Relaxed point defects in Sr7W4O19 (C2/m)

Each is one defect in a periodic cell, named by the atoms that it adds and removes. Nearby atoms may have rearranged, and its site needn't be the most stable one. Unless it was free, the lattice is the bulk crystal's, which may come from another functional.

Rh in place of one Sr atom (O57RhSr20W12, atomic moments summing to 0.9 μB), relaxed in HSE06:
90
Lattice="-1.4903 0 10.3351 6.8641 -8.3953 0.0038 6.8641 8.3953 0.0038" pbc="T T T"
O 6.909 -5.611 0.042
O 6.909 5.612 0.042
Sr 2.748 -2.835 0.851
Sr 9.556 -0.001 0.857
Sr 2.749 2.833 0.851
O 9.401 -2.864 1.153
O 2.622 0.001 1.167
O 9.401 2.865 1.153
O 5.007 -1.381 1.344
O 11.905 -1.449 1.329
O 5.009 1.383 1.346
O 11.904 1.45 1.327
O 4.995 -4.183 1.369
O 4.993 4.185 1.365
W 6.107 0 1.821
W 6.084 -5.529 1.86
W 6.084 5.528 1.86
O 7.543 -6.999 2.233
O 7.557 -4.31 2.234
O 7.574 -1.357 2.159
O 7.577 1.353 2.159
O 7.554 4.305 2.232
O 7.546 6.995 2.234
W 1.859 -0.001 2.798
W 8.854 -2.792 2.91
W 8.855 2.791 2.91
Sr 12.082 0 3.483
O 3.016 -4.248 3.587
Sr 5.15 -2.616 3.604
O 9.897 -1.45 3.56
O 5.77 0 3.615
O 9.899 1.45 3.56
Sr 5.15 2.616 3.604
O 3.017 4.248 3.587
O 5.723 -5.645 3.664
O 2.966 -1.32 3.671
O 2.966 1.319 3.671
O 5.723 5.644 3.664
O 7.606 -2.783 4.39
O 7.606 2.782 4.39
O 0.708 0 4.506
Sr 8.095 0 4.625
Sr 8.081 -5.558 4.675
Sr 8.081 5.556 4.675
Rh 2.868 -0.001 5.26
Sr 4.144 -5.579 5.634
Sr 4.145 5.576 5.634
O 11.489 0.001 5.903
O 4.714 -3.038 5.977
O 4.715 3.039 5.977
O 6.546 -5.586 6.678
O 2.487 -1.397 6.7
O 6.692 -0.003 6.677
O 2.491 1.393 6.702
O 6.547 5.582 6.678
O 9.229 -4.287 6.778
Sr 7.06 -2.773 6.834
O 9.258 -1.372 6.778
O 9.255 1.367 6.775
Sr 7.06 2.77 6.834
O 9.231 4.282 6.78
Sr 0.047 -0.001 6.888
W 3.481 -2.8 7.4
W 10.279 -0.001 7.404
W 3.481 2.799 7.4
O 4.757 -6.969 8.113
O 4.824 -1.407 8.095
O 4.832 1.412 8.093
O 4.764 6.975 8.111
O 4.683 -4.304 8.215
O 4.676 4.31 8.215
W 6.176 0 8.399
W 6.149 -5.588 8.475
W 6.149 5.587 8.475
O 7.252 -4.217 8.982
O 0.388 -1.441 9.01
O 7.273 -1.352 9.035
O 7.277 1.347 9.035
O 0.384 1.436 9.009
O 7.247 4.212 8.982
O 2.894 -2.755 9.147
O 2.895 2.747 9.147
O 9.764 -0.003 9.175
Sr 2.728 -0.001 9.35
Sr 9.525 -2.772 9.399
Sr 9.526 2.774 9.398
Sr 5.415 -2.756 10.323
O 5.336 0.001 10.299
Sr 12.169 0 10.297
Sr 5.415 2.755 10.323

Rh in place of one Sr atom (O57RhSr20W12, charge -1), relaxed in HSE06:
90
Lattice="-1.4903 0 10.3351 6.8641 -8.3953 0.0038 6.8641 8.3953 0.0038" pbc="T T T"
Sr -0.002 0.001 0.024
O 6.953 -5.56 0.066
O 6.953 5.559 0.066
Sr 2.672 -2.8 0.942
Sr 9.632 -0.001 0.944
Sr 2.671 2.802 0.942
O 2.363 0.001 1.139
O 9.369 -2.959 1.166
O 9.369 2.961 1.166
O 5.008 -4.188 1.35
O 11.828 -1.476 1.287
O 11.826 1.478 1.286
O 5.005 4.191 1.349
O 4.981 -1.367 1.366
O 4.983 1.369 1.367
W 6.12 0 1.848
W 6.075 -5.581 1.884
W 6.075 5.581 1.885
O 7.572 -1.332 2.019
O 7.574 1.33 2.019
O 7.408 -6.981 2.264
O 7.502 -4.273 2.333
O 7.498 4.269 2.333
O 7.412 6.977 2.263
W 8.823 -2.796 2.911
W 1.945 0.001 2.944
W 8.823 2.796 2.91
O 2.945 -1.42 3.424
O 2.943 1.422 3.423
O 9.871 -1.414 3.485
Sr 12.124 0.001 3.483
O 9.872 1.416 3.486
Sr 5.135 -2.685 3.578
O 5.808 0.001 3.619
Sr 5.135 2.686 3.578
O 5.643 -5.625 3.679
O 9.837 -4.105 3.666
O 9.835 4.107 3.665
O 5.643 5.627 3.68
O 7.571 -2.62 4.374
O 0.747 0 4.444
O 7.571 2.619 4.374
Sr 8.072 -5.621 4.664
Sr 8.133 0 4.689
Sr 8.072 5.622 4.664
Sr 4.14 5.615 5.65
Sr 4.14 -5.614 5.65
O 4.697 -3.14 5.925
O 11.533 -0.001 5.934
O 4.698 3.141 5.925
O 2.451 -1.476 6.556
O 2.455 1.474 6.558
O 6.533 -5.635 6.672
O 6.533 5.635 6.672
O 9.187 -4.262 6.759
Sr 7.04 -2.726 6.814
O 9.287 -1.368 6.808
O 6.812 -0.001 6.774
O 9.286 1.367 6.806
Sr 7.04 2.726 6.815
O 9.188 4.261 6.761
Sr 0.208 0 6.866
Rh 3.768 -0.004 7.145
W 3.457 -2.834 7.34
W 3.457 2.836 7.34
W 10.317 0 7.457
O 4.968 -1.519 7.908
O 4.965 1.514 7.906
O 4.767 -6.995 8.18
O 4.62 -4.381 8.189
O 4.62 4.38 8.188
O 4.769 6.995 8.18
W 6.14 -5.59 8.471
W 6.228 0 8.498
W 6.14 5.59 8.472
O 7.221 -4.183 8.926
O 7.22 4.182 8.926
O 0.399 -1.454 9.011
O 0.397 1.453 9.01
O 2.941 -2.684 9.101
O 2.942 2.684 9.101
O 7.287 -1.343 9.159
O 9.741 -0.001 9.196
O 7.286 1.343 9.157
Sr 9.507 -2.782 9.44
Sr 9.506 2.784 9.439
Sr 2.517 0.002 9.699
O 5.131 0 10.133
Sr 5.341 -2.795 10.322
Sr 5.341 2.796 10.323

Fe in place of one Sr atom (FeO57Sr20W12, atomic moments summing to 3.9 μB), loosely relaxed in r2SCAN:
90
Lattice="-1.4903 0 10.3351 6.8641 -8.3953 0.0038 6.8641 8.3953 0.0038" pbc="T T T"
Sr 6.88 -2.786 0.006
O 6.839 -0.001 0.008
O 7.107 5.891 0.036
O 6.934 -5.705 0.083
Sr 2.746 -2.874 0.917
Sr 9.623 -0.006 0.937
Sr 2.678 2.859 0.886
O 2.486 -0.091 1.145
O 9.384 -2.817 1.158
O 9.386 2.77 1.151
O 5.092 4.259 1.173
O 4.976 -4.255 1.275
O 11.866 -1.417 1.318
O 5.013 -1.401 1.389
O 4.956 1.357 1.363
O 11.871 1.393 1.391
W 6.128 5.619 1.816
W 6.082 -5.591 1.853
W 6.09 0.002 1.871
O 7.481 -4.211 2.218
O 7.577 -1.293 2.231
O 7.482 1.404 2.228
O 7.595 4.334 2.166
O 7.524 -6.968 2.378
O 7.409 7.071 2.46
W 8.835 -2.797 2.925
W 1.966 -0.01 2.892
W 8.844 2.789 2.921
Sr 5.224 -2.828 3.523
Sr 5.206 2.82 3.488
O 2.992 4.203 3.546
O 3.03 -4.25 3.568
O 9.915 -1.474 3.593
O 2.989 -1.368 3.582
Sr 12.201 0 3.589
O 3.022 1.321 3.591
O 9.871 1.432 3.586
O 5.65 5.495 3.605
O 5.683 -5.566 3.676
O 5.708 -0.013 3.692
O 7.617 -2.78 4.433
O 7.598 2.853 4.405
Sr 8.086 -5.655 4.723
O 0.795 0.029 4.735
Sr 8.094 -0.022 4.667
Sr 8.081 5.572 4.689
Sr 4.147 0.027 5.643
Sr 4.067 5.584 5.619
Sr 4.122 -5.611 5.651
O 4.648 -2.889 5.938
O 4.585 2.76 5.926
O 11.44 -0.014 5.959
Fe 0.887 -0.131 6.642
O 6.414 5.336 6.558
O 6.497 -5.427 6.656
O 2.417 -1.486 6.652
O 9.135 -1.336 6.737
O 6.552 0.041 6.662
O 9.216 -4.247 6.81
O 2.322 1.396 6.843
O 9.175 1.358 6.758
Sr 6.985 2.813 6.839
O 9.214 4.207 6.831
Sr 6.998 -2.811 6.859
W 10.213 -0.01 7.378
W 3.424 -2.837 7.452
W 3.403 2.8 7.475
O 4.664 -6.868 8.111
O 4.772 -1.367 8.085
O 4.699 1.321 8.14
O 4.536 6.765 8.085
O 4.703 4.171 8.235
O 4.635 -4.224 8.276
W 6.121 5.682 8.338
W 6.143 -5.649 8.433
O 0.302 -1.192 8.35
W 6.145 0.002 8.467
O 7.175 -4.221 9.038
O 7.267 -1.343 9.029
O 0.391 1.434 8.964
O 7.229 1.403 9.004
O 7.234 4.372 9.015
O 2.781 -2.603 9.169
O 9.76 0.028 9.189
O 2.809 2.737 9.216
Sr 9.472 -2.802 9.405
Sr 2.677 0.039 9.421
Sr 9.497 2.754 9.388
Sr 12.178 0.035 10.266
Sr 5.427 2.798 10.325

Fe in place of one Sr atom (FeO57Sr20W12, charge +2, atomic moments summing to 3.8 μB), loosely relaxed in r2SCAN:
90
Lattice="-1.4903 0 10.3351 6.8641 -8.3953 0.0038 6.8641 8.3953 0.0038" pbc="T T T"
Sr 6.905 -2.702 0.041
O 6.895 0.03 0.036
Sr 6.873 2.703 0.015
O 7.209 5.951 0.022
O 7.206 -5.895 0.162
O 2.545 0.036 0.942
Sr 2.818 2.938 0.918
Sr 2.83 -2.906 0.997
Sr 9.572 0.056 0.964
O 9.411 -2.79 1.147
O 5.119 4.299 1.133
O 5.104 -4.27 1.194
O 9.414 2.8 1.154
O 11.951 -1.396 1.3
O 11.927 1.418 1.339
O 5.027 -1.411 1.426
O 4.999 1.405 1.424
W 6.164 -5.594 1.834
W 6.083 0.007 1.85
W 6.171 5.61 1.824
O 7.605 4.339 2.116
O 7.576 -4.274 2.214
O 7.589 -1.322 2.249
O 7.543 1.388 2.249
O 7.497 7.103 2.523
O 7.477 -7.126 2.617
W 2.064 0.004 2.663
W 8.88 -2.785 2.922
W 8.866 2.802 2.925
O 3.046 -4.203 3.526
Sr 5.288 -2.829 3.542
O 2.996 -1.327 3.53
Sr 5.258 2.809 3.517
O 3.043 4.206 3.524
O 5.71 -5.53 3.633
O 9.963 -1.47 3.601
Sr 12.192 0.003 3.553
O 2.995 1.302 3.58
O 9.915 1.46 3.589
O 5.688 5.52 3.591
O 5.741 0.006 3.688
O 7.671 -2.803 4.432
O 7.631 2.911 4.395
Sr 8.1 -0.04 4.617
Sr 8.085 -5.653 4.754
Sr 8.068 5.662 4.783
O 0.302 -0.285 5.514
Sr 4.095 -5.558 5.587
Sr 4.143 -0.045 5.578
Sr 4.085 5.491 5.585
O 4.708 -2.942 5.999
O 11.615 0.238 6.037
O 4.648 2.959 5.951
O 6.394 -5.288 6.637
O 2.494 -1.526 6.646
O 9.132 1.302 6.609
O 6.373 5.19 6.629
O 9.324 -1.362 6.747
O 6.571 -0.057 6.65
O 2.472 1.426 6.715
O 9.198 -4.257 6.804
Sr 7.066 -2.794 6.837
Sr 7.031 2.723 6.8
O 9.268 4.156 6.904
Fe -0.588 -0.276 6.985
W 3.405 2.785 7.421
W 3.426 -2.826 7.456
W 10.163 0.088 7.457
O 4.876 7.211 7.988
O 4.663 -1.243 8.131
O 4.877 1.497 8.078
O 4.398 -6.708 8.183
O 0.382 -1.363 8.253
W 6.073 -5.576 8.4
O 4.73 -4.172 8.43
W 6.145 -0.002 8.45
O 0.03 1.139 8.376
O 4.544 4.487 8.361
W 6.145 5.497 8.433
Sr 2.398 -0.018 8.95
O 7.208 -1.42 8.981
O 7.309 1.319 9.009
O 7.229 4.196 9.028
O 7.309 -4.398 9.051
O 2.756 -2.677 9.182
O 9.667 -0.091 9.187
O 2.838 2.623 9.169
Sr 9.404 -2.738 9.441
Sr 9.444 2.893 9.437
Sr 12.116 0.047 10.272

Fe in place of one Sr atom (FeO57Sr20W12, charge +4, atomic moments summing to 3.8 μB), loosely relaxed in r2SCAN:
90
Lattice="-1.4903 0 10.3351 6.8641 -8.3953 0.0038 6.8641 8.3953 0.0038" pbc="T T T"
O 6.972 0.077 0.034
Sr 6.862 2.744 0.014
Sr 2.727 -2.645 0.93
Sr 2.748 2.703 0.863
Sr 9.419 0.013 1.015
Fe 13.163 -0.012 0.985
O 9.322 -2.851 1.2
O 11.869 -1.316 1.194
O 2.658 0.008 1.186
O 11.848 1.299 1.18
O 9.264 2.851 1.174
O 5.026 -1.378 1.255
O 4.995 1.389 1.306
O 4.88 -4.254 1.439
O 4.937 4.241 1.418
O 7.372 -7.148 1.843
W 6.086 -5.522 1.831
W 6.069 0.009 1.831
W 6.115 5.518 1.866
O 7.367 7.148 1.921
O 7.538 -4.449 2.213
O 7.49 -1.366 2.269
O 7.482 1.353 2.304
O 7.572 4.474 2.272
W 1.975 0.009 2.872
W 8.842 -2.815 2.968
W 8.848 2.807 2.97
Sr 5.169 -2.694 3.496
O 2.866 -1.444 3.479
O 2.901 1.427 3.506
Sr 5.137 2.712 3.52
O 5.698 -5.798 3.6
O 3.034 -4.257 3.625
O 9.848 -1.456 3.64
O 5.574 -0.014 3.632
Sr 11.976 -0.002 3.599
O 9.863 1.431 3.568
O 3.007 4.231 3.616
O 5.683 5.771 3.623
O 0.681 0.049 4.314
O 7.551 -2.909 4.4
O 7.552 2.921 4.376
Sr 7.957 -0.035 4.551
Sr 8.057 -5.621 4.783
Sr 8.067 5.576 4.821
Sr 4.146 -5.429 5.632
Sr 4.086 5.485 5.645
Sr 4.15 -0.054 5.717
O 4.584 -2.678 5.866
O 11.583 -0.125 5.939
O 4.626 2.809 5.915
O 9.145 1.217 6.39
O 6.4 -5.851 6.698
O 9.125 -4.359 6.742
O 6.585 -0.099 6.653
O 6.335 5.881 6.724
O 2.334 -1.455 6.776
Sr 7.038 2.658 6.784
O 9.218 4.241 6.809
Sr 6.965 -2.804 6.852
Sr 0.27 -0.022 6.917
O 2.461 1.352 6.899
O 9.407 -1.427 7.137
W 10.346 0.143 7.192
W 3.413 -2.79 7.437
W 3.426 2.812 7.43
O 4.836 -4.106 7.971
O 4.541 4.495 8.003
O 4.997 1.527 8.14
O 11.12 1.602 8.085
O 4.674 -1.222 8.153
W 6.105 -5.609 8.528
W 6.22 -0.004 8.47
W 6.156 5.511 8.545
O 11.256 -0.955 8.709
O 7.175 4.075 8.84
O 7.25 -4.284 8.979
O 0.452 -1.59 9.016
O 7.23 -1.443 9.036
O 7.565 1.192 8.955
O 0.339 1.462 9.029
O 2.901 -2.851 9.21
O 2.957 2.795 9.217
Sr 9.454 -2.882 9.417
Sr 2.652 0.009 9.392
Sr 9.448 2.971 9.483
O 12.122 -0.167 9.55
O 5.168 -5.446 10.237
Sr 5.394 -2.753 10.289
O 5.316 5.426 10.289

Fe in place of one Sr atom (FeO57Sr20W12, charge -2, atomic moments summing to 2.1 μB), loosely relaxed in r2SCAN:
90
Lattice="-1.4903 0 10.3351 6.8641 -8.3953 0.0038 6.8641 8.3953 0.0038" pbc="T T T"
Sr 6.891 -2.8 0.015
O 6.862 0.001 0.021
Sr 6.894 2.801 0.016
Sr 2.693 -2.828 0.917
Sr 9.634 -0.001 0.931
Sr 2.692 2.828 0.917
O 2.453 0.001 1.063
O 5.022 -4.256 1.206
O 9.386 -2.801 1.155
O 9.386 2.802 1.156
O 5.023 4.258 1.205
O 11.858 -1.395 1.337
O 11.857 1.397 1.336
O 5.029 -1.383 1.392
O 5.031 1.386 1.392
W 6.121 -5.622 1.841
W 6.122 5.623 1.84
W 6.154 0.001 1.942
O 7.529 -6.934 2.248
O 7.504 -4.228 2.176
O 7.56 -1.336 2.237
O 7.564 1.333 2.239
O 7.504 4.228 2.176
O 7.531 6.934 2.251
W 8.818 -2.812 2.919
W 1.985 0.001 2.895
W 8.818 2.814 2.921
Sr 5.196 -2.845 3.49
O 3.061 -1.358 3.537
O 3.061 1.361 3.535
Sr 5.196 2.849 3.49
O 5.677 -5.574 3.644
O 2.998 -4.197 3.577
O 9.901 -1.467 3.602
Sr 12.127 0.002 3.552
O 9.903 1.47 3.605
O 2.998 4.201 3.579
O 5.677 5.575 3.644
O 5.737 0.001 3.739
O 7.587 -2.807 4.42
O 0.805 0.003 4.392
O 7.586 2.808 4.421
Sr 8.082 -5.682 4.728
Sr 8.144 0.002 4.7
Sr 8.082 5.684 4.729
Sr 4.047 -5.601 5.623
Sr 4.126 0.003 5.646
Sr 4.048 5.609 5.622
O 4.591 -2.761 5.925
O 11.37 -0.005 5.899
O 4.593 2.762 5.926
O 6.402 -5.315 6.588
O 6.4 5.316 6.588
O 2.304 -1.413 6.713
O 9.12 -1.346 6.745
O 6.53 0.002 6.67
O 9.123 1.35 6.745
O 2.304 1.419 6.712
O 9.199 -4.244 6.799
Sr 6.993 -2.798 6.841
Sr 6.994 2.802 6.841
O 9.193 4.251 6.793
Fe 1.039 0.003 7.322
W 10.213 0.001 7.38
W 3.391 -2.788 7.465
W 3.393 2.791 7.466
O 4.579 -6.835 8.055
O 4.71 -1.337 8.131
O 4.705 1.335 8.132
O 4.576 6.83 8.059
O 4.625 -4.179 8.246
O 4.63 4.175 8.251
W 6.073 -5.611 8.376
W 6.075 5.613 8.377
W 6.132 0.001 8.478
O 0.314 -1.328 8.618
O 0.315 1.331 8.619
O 7.202 -4.273 9.019
O 7.242 -1.378 9.018
O 7.239 1.382 9.017
O 7.205 4.277 9.02
O 2.75 -2.623 9.188
O 9.736 0.001 9.191
O 2.747 2.627 9.187
Sr 9.486 -2.777 9.42
Sr 9.488 2.775 9.423
Sr 2.839 0.001 9.639
O 5.472 -5.74 10.32
Sr 12.219 0.001 10.26
O 5.476 5.742 10.322

Fe in place of one Sr atom (FeO57Sr20W12, charge -1, atomic moments summing to 2.9 μB), loosely relaxed in r2SCAN:
90
Lattice="-1.4903 0 10.3351 6.8641 -8.3953 0.0038 6.8641 8.3953 0.0038" pbc="T T T"
Sr 6.874 -2.784 0.008
O 7.09 5.888 0.029
O 6.876 -5.649 0.07
Sr 2.756 -2.846 0.914
Sr 9.625 -0.004 0.913
Sr 2.669 2.852 0.905
O 9.389 2.76 1.15
O 9.384 -2.835 1.168
O 2.451 -0.141 1.151
O 5.108 4.244 1.182
O 4.945 -4.266 1.307
O 11.839 -1.434 1.311
O 5.034 -1.421 1.41
O 4.932 1.336 1.353
O 11.879 1.377 1.413
W 6.135 5.634 1.816
W 6.083 -5.598 1.867
W 6.089 0.003 1.868
O 7.431 -4.153 2.231
O 7.619 -1.245 2.219
O 7.441 1.448 2.21
O 7.627 4.363 2.17
O 7.567 -6.9 2.324
O 7.362 7.096 2.458
W 8.826 -2.796 2.931
W 1.962 -0.016 2.933
W 8.835 2.787 2.913
Sr 5.221 -2.841 3.529
Sr 5.208 2.823 3.473
O 3.037 -4.276 3.586
O 9.927 -1.491 3.604
O 2.993 -1.388 3.577
Sr 12.174 -0.016 3.585
O 3.057 1.313 3.577
O 9.85 1.413 3.564
O 2.962 4.193 3.555
O 5.646 5.471 3.608
O 5.692 -5.592 3.698
O 5.72 -0.016 3.693
O 7.605 -2.727 4.436
O 7.592 2.852 4.404
Sr 8.107 -0.032 4.684
O 0.831 0.082 4.655
Sr 8.076 5.538 4.687
Sr 8.096 -5.678 4.754
Sr 4.069 5.565 5.632
Sr 4.119 -5.625 5.666
Sr 4.173 0.033 5.651
O 4.67 -2.927 5.931
O 11.416 0.002 5.931
O 4.578 2.722 5.903
O 6.413 5.306 6.537
O 2.422 -1.514 6.589
Fe 0.984 -0.183 6.623
O 6.504 -5.422 6.679
O 6.56 0.063 6.663
O 9.206 -4.258 6.791
O 9.137 -1.345 6.751
O 9.175 1.353 6.771
Sr 6.986 2.811 6.846
O 9.22 4.186 6.846
Sr 7.012 -2.813 6.869
O 2.305 1.37 6.865
W 3.441 -2.836 7.444
W 10.228 -0.016 7.389
W 3.407 2.786 7.474
O 4.686 -6.889 8.11
O 4.796 -1.375 8.052
O 4.7 1.327 8.146
O 4.545 6.798 8.095
O 4.702 4.187 8.21
O 4.631 -4.236 8.286
O 0.313 -1.187 8.265
W 6.124 5.685 8.332
W 6.13 -5.633 8.458
W 6.138 0.004 8.468
O 7.177 -4.204 9.05
O 7.273 -1.336 9.043
O 7.227 1.408 9.018
O 7.247 4.382 9.026
O 0.373 1.47 9.071
O 2.793 -2.555 9.157
O 9.756 0.054 9.198
O 2.804 2.755 9.224
Sr 9.482 -2.827 9.403
Sr 2.61 0.08 9.409
Sr 9.496 2.749 9.372
O 5.332 -0.009 10.335
Sr 12.191 0.038 10.277
Sr 5.424 2.811 10.31

Fe in place of one Sr atom (FeO57Sr20W12, charge +1, atomic moments summing to 4.8 μB), loosely relaxed in r2SCAN:
90
Lattice="-1.4903 0 10.3351 6.8641 -8.3953 0.0038 6.8641 8.3953 0.0038" pbc="T T T"
Sr 6.913 -2.776 0.036
O 6.848 0.01 0.009
Sr 6.953 2.788 0.008
O 7.147 5.931 0.024
O 6.986 -5.744 0.097
Sr 2.769 -2.887 0.905
Sr 2.682 2.872 0.9
Sr 9.63 -0.011 0.972
O 2.514 -0.072 1.116
O 9.38 2.772 1.15
O 5.128 4.256 1.149
O 4.984 -4.282 1.232
O 9.382 -2.822 1.156
O 11.866 -1.432 1.29
O 5.046 -1.415 1.395
O 4.953 1.344 1.367
O 11.888 1.381 1.397
W 6.142 5.62 1.807
W 6.09 -5.594 1.858
W 6.103 0.002 1.885
O 7.454 -4.179 2.215
O 7.619 -1.25 2.23
O 7.454 1.443 2.234
O 7.635 4.388 2.164
O 7.542 -6.954 2.429
O 7.371 7.142 2.48
W 1.981 -0.02 2.837
W 8.836 -2.804 2.927
W 8.844 2.79 2.926
Sr 5.22 -2.836 3.525
O 2.963 -1.392 3.544
Sr 5.208 2.806 3.484
O 2.983 4.184 3.53
O 3.051 -4.271 3.579
O 9.933 -1.494 3.596
Sr 12.189 -0.016 3.6
O 3.01 1.281 3.628
O 9.86 1.416 3.57
O 5.651 5.494 3.586
O 5.679 -5.562 3.672
O 5.716 -0.025 3.697
O 7.621 -2.76 4.428
O 7.6 2.878 4.402
Sr 8.092 -5.673 4.74
Sr 8.093 -0.04 4.667
Sr 8.08 5.555 4.681
O 0.743 0 4.867
Sr 4.107 -5.637 5.643
Sr 4.185 0.005 5.644
Sr 4.048 5.571 5.601
O 4.649 -2.845 5.947
O 4.575 2.75 5.924
O 11.412 0.02 5.968
O 6.369 5.289 6.548
O 2.408 -1.462 6.605
O 6.461 -5.403 6.662
O 9.125 -1.347 6.737
Fe 1.071 -0.124 6.679
O 6.548 0.047 6.672
O 9.201 -4.298 6.79
O 9.148 1.354 6.762
Sr 6.987 2.8 6.833
O 9.214 4.236 6.824
Sr 7.003 -2.829 6.857
O 2.319 1.336 6.851
W 10.188 -0.012 7.374
W 3.458 -2.864 7.482
W 3.446 2.826 7.505
O 4.621 -6.817 8.129
O 4.728 -1.324 8.092
O 4.522 6.761 8.087
O 0.298 -1.176 8.224
O 4.699 1.352 8.151
O 4.661 4.17 8.248
O 4.613 -4.17 8.307
W 6.116 5.706 8.315
W 6.148 -5.676 8.442
W 6.15 0 8.477
O 0.397 1.395 8.889
O 7.157 -4.234 9.044
O 7.253 -1.36 9.015
O 7.229 1.4 9.006
O 7.204 4.376 8.991
O 2.717 -2.544 9.138
O 9.747 0.03 9.189
O 2.759 2.722 9.205
Sr 9.453 -2.787 9.423
Sr 2.749 0.057 9.448
Sr 9.473 2.712 9.403
Sr 12.124 0.036 10.27

Fe in place of one Sr atom (FeO57Sr20W12, charge +3, atomic moments summing to 2.8 μB), loosely relaxed in r2SCAN:
90
Lattice="-1.4903 0 10.3351 6.8641 -8.3953 0.0038 6.8641 8.3953 0.0038" pbc="T T T"
O 6.896 0.023 0.031
Sr 6.867 2.7 0.014
O 7.215 5.955 0.012
O 7.243 -5.937 0.148
Sr 6.906 -2.672 0.068
O 2.529 0.053 0.939
Sr 9.575 0.054 0.948
Sr 2.824 2.941 0.942
Sr 2.83 -2.897 1.011
O 9.406 -2.776 1.137
O 9.409 2.79 1.146
O 5.128 4.294 1.133
O 5.123 -4.27 1.173
O 11.947 -1.402 1.313
O 11.934 1.421 1.34
O 5.024 -1.405 1.417
O 4.992 1.398 1.412
W 6.172 -5.589 1.836
W 6.174 5.605 1.825
W 6.083 0.012 1.853
O 7.62 4.349 2.112
O 7.596 -4.29 2.191
O 7.532 1.396 2.249
O 7.588 -1.321 2.259
O 7.489 7.109 2.528
O 7.459 -7.131 2.655
W 2.058 0.01 2.664
W 8.891 -2.777 2.915
W 8.87 2.795 2.915
O 3.057 -4.208 3.509
Sr 5.284 -2.815 3.543
O 2.99 -1.325 3.522
Sr 12.165 0.004 3.544
Sr 5.266 2.803 3.509
O 3.057 4.21 3.504
O 5.705 -5.502 3.622
O 9.97 -1.469 3.603
O 2.986 1.309 3.579
O 9.919 1.454 3.585
O 5.697 5.506 3.591
O 5.735 0.007 3.686
O 7.679 -2.833 4.421
O 7.641 2.921 4.391
Sr 8.104 -0.035 4.614
Sr 8.09 -5.592 4.727
Sr 8.077 5.604 4.75
Sr 4.083 -5.535 5.565
O 0.264 -0.421 5.61
Sr 4.145 -0.016 5.572
Sr 4.102 5.459 5.573
O 4.629 2.935 5.948
O 4.718 -2.954 6.018
O 11.696 0.348 6.115
O 2.479 -1.517 6.596
O 6.574 -0.065 6.644
O 9.136 1.312 6.607
O 6.381 5.176 6.635
O 6.367 -5.3 6.669
O 9.399 -1.346 6.701
O 2.435 1.416 6.726
O 9.194 -4.259 6.805
Sr 7.089 -2.789 6.82
Sr 7.027 2.712 6.792
O 9.276 4.165 6.906
Fe -0.533 -0.232 7.074
W 3.407 -2.788 7.428
W 3.384 2.769 7.414
W 10.177 0.115 7.455
O 4.949 7.275 7.987
O 4.636 -1.226 8.116
O 4.871 1.494 8.074
O 4.343 -6.674 8.248
O 0.422 -1.372 8.239
O -0.086 1.029 8.279
W 5.988 -5.528 8.425
W 6.147 -0.005 8.441
O 4.534 4.526 8.353
W 6.149 5.481 8.433
O 4.737 -4.148 8.466
O 7.316 -4.449 9.048
O 7.187 -1.442 8.962
Sr 2.467 -0.021 9.027
O 7.315 1.305 8.999
O 7.218 4.177 9.026
O 2.747 -2.667 9.165
O 9.671 -0.15 9.17
O 2.843 2.625 9.171
Sr 9.39 -2.762 9.448
Sr 9.405 2.924 9.449
Sr 12.09 0.035 10.304

Fe in place of one Sr atom (FeO57Sr20W12, charge +4, atomic moments summing to 1.8 μB), loosely relaxed in HSE06:
90
Lattice="-1.4903 0 10.3351 6.8641 -8.3953 0.0038 6.8641 8.3953 0.0038" pbc="T T T"
O 6.872 0.001 0.011
Sr 13.623 0.001 0.008
O 7.301 -5.953 0.095
Sr 6.925 -2.662 0.054
Sr 6.924 2.664 0.055
O 7.302 5.955 0.094
Sr 2.813 -2.935 0.925
O 2.523 0.002 0.937
Sr 2.814 2.937 0.925
Sr 9.549 0.001 0.976
O 5.149 -4.293 1.118
O 9.393 -2.765 1.138
O 9.394 2.767 1.138
O 5.149 4.296 1.118
O 11.978 -1.412 1.298
O 11.978 1.414 1.298
O 5.041 -1.38 1.407
O 5.043 1.384 1.408
W 6.187 -5.588 1.814
W 6.188 5.591 1.814
W 6.121 0.001 1.909
O 7.611 -4.314 2.153
O 7.609 4.313 2.153
O 7.573 -1.341 2.252
O 7.575 1.341 2.252
O 7.473 -7.127 2.604
O 7.475 7.126 2.601
W 2.068 0.001 2.66
W 8.884 -2.784 2.911
W 8.885 2.786 2.911
O 3.048 -4.215 3.498
Sr 5.245 -2.804 3.532
O 2.987 -1.316 3.535
Sr 12.179 0.001 3.47
O 2.987 1.321 3.533
Sr 5.245 2.807 3.532
O 3.049 4.218 3.498
O 5.699 -5.506 3.577
O 9.949 -1.462 3.579
O 9.95 1.464 3.579
O 5.699 5.509 3.577
O 5.746 0.001 3.707
O 7.662 -2.857 4.385
O 7.661 2.859 4.384
Sr 8.077 -5.579 4.701
Sr 8.158 0.001 4.673
Sr 8.077 5.582 4.702
Sr 4.041 -5.461 5.538
O 0.502 0.004 5.491
Sr 4.04 5.462 5.537
Sr 4.129 0.003 5.581
O 4.657 -2.936 6.017
O 4.654 2.934 6.017
O 11.965 0.002 6.372
O 2.416 -1.479 6.565
O 6.567 0.001 6.639
O 2.412 1.48 6.569
O 6.252 -5.229 6.671
O 9.368 -1.295 6.661
O 9.365 1.296 6.66
O 6.249 5.227 6.67
Sr 7.067 -2.756 6.791
Sr 7.067 2.757 6.79
O 9.234 -4.21 6.878
O 9.234 4.212 6.878
Fe -0.145 0.002 6.972
W 3.337 -2.723 7.408
W 3.336 2.724 7.409
W 10.242 0.002 7.583
O 0.203 -1.22 8.024
O 0.197 1.217 8.037
O 4.696 -1.33 8.091
O 4.695 1.33 8.091
O 4.531 -6.859 8.333
O 4.535 6.863 8.333
W 5.908 -5.436 8.443
W 6.133 0.001 8.422
W 5.906 5.437 8.442
O 4.578 -4.214 8.508
O 4.576 4.216 8.508
O 7.201 -1.39 8.947
O 7.201 1.393 8.947
O 7.214 -4.326 9.019
O 7.214 4.328 9.018
O 2.689 -2.554 9.128
O 2.69 2.555 9.13
O 9.499 0 9.19
Sr 9.375 -2.798 9.431
Sr 2.822 0.001 9.384
Sr 9.375 2.802 9.43
